Computed properties of LiBaCaCuO4 (Pmm2)

This crystal was built from LiSr2CuO4 (P4/mmm; itself a constructed crystal) by replacing Sr by Ca, then making a 2 + 2 superlattice of Ca and Ba (100) planes ({110} on the underlying tetragonal axes).

We optimised the atoms and lattice with plane-wave HSE06 in VASP, keeping the symmetry. For comparison we relaxed it with r2SCAN (VASP) and the machine-learned potential SevenNet-l3i5.

Computing times, on virtual CPUs of a shared Intel Xeon server
Method | k-points | One run
HSE06 (VASP) | 6×3×2 | not given
r2SCAN (VASP) | 8×4×2 | not given
HSEsol (VASP) | 4×3×1 | not given
SevenNet-l3i5 | n/a | 1.3 s on 1 CPU
PBEsol+DMFT (w2dynamics) | 10×6×4 | 21 min on 8 CPUs
One run is the wall time to compute the 16-atom cell from scratch, at fixed geometry with those k-points, plus any analysis of its bands, orbitals and charges, which differs between methods. Semilocal runs correct the energies, forces and stresses of HSE06 (VASP) for a coarse k-mesh, and a single run's time leaves them out. DMFT's k-points and times are for primitive cells, which can have fewer atoms, and one run covers its bands and all the iterations of its loop.

A machine-learned potential finds that this structure, once disturbed, distorts and gains at least 13 meV per atom. The HSE06 k-mesh is coarse, which can put its gap about 0.05 eV off.

The crystal is orthorhombic (Pmm2). Its primitive cell in extended XYZ format, in Å:
16
Lattice="0 -3.4424 0 -5.5861 0 0 0 0 -11.19" pbc="T T T"
Li 0 0 -0.241
Li 0 0 -5.537
O -1.501 0 -9.635
O -1.474 0 -4.152
O -4.042 0 -6.917
O -4.185 0 -1.609
O -1.545 0 -6.917
O -1.401 0 -1.609
O -4.085 0 -9.635
O -4.112 0 -4.152
Cu -2.793 0 -8.291
Cu -2.793 0 -2.862
Ba -2.793 -1.721 -0.007
Ba 0 -1.721 -8.304
Ca -2.793 -1.721 -5.578
Ca 0 -1.721 -2.885

Property | HSE06 | r2SCAN | SevenNet-l3i5
Band gap (eV) | 1.82 | 0.54 | n/a
Formation energy (eV/atom) | −1.901 | −2.109 | −1.868
Volume per atom (Å³) | 13.45 | 13.42 | 13.86
Harmonic-mean electron mass (m_e) | n/a | 1.410 | n/a

In HSE06 the gap is indirect; the valence edge is mainly O p. Dynamical mean-field theory (PBEsol+DMFT in w2dynamics; U = 9.4 eV and J = 0.98 eV on Cu d; a static U of 8 eV on O p) describes the paramagnet at 600 K. Such results depend on U and J, and a gap is typically 0.6 eV off. The paramagnet is an insulator, whose states are 5% Cu d just below the gap and 31% just above. It has a gap of about 1.4 eV and no large unscreened d moment.

At 0 K, SevenNet-l3i5 finds it unstable, with imaginary vibration at the zone centre (down to 74i cm⁻¹).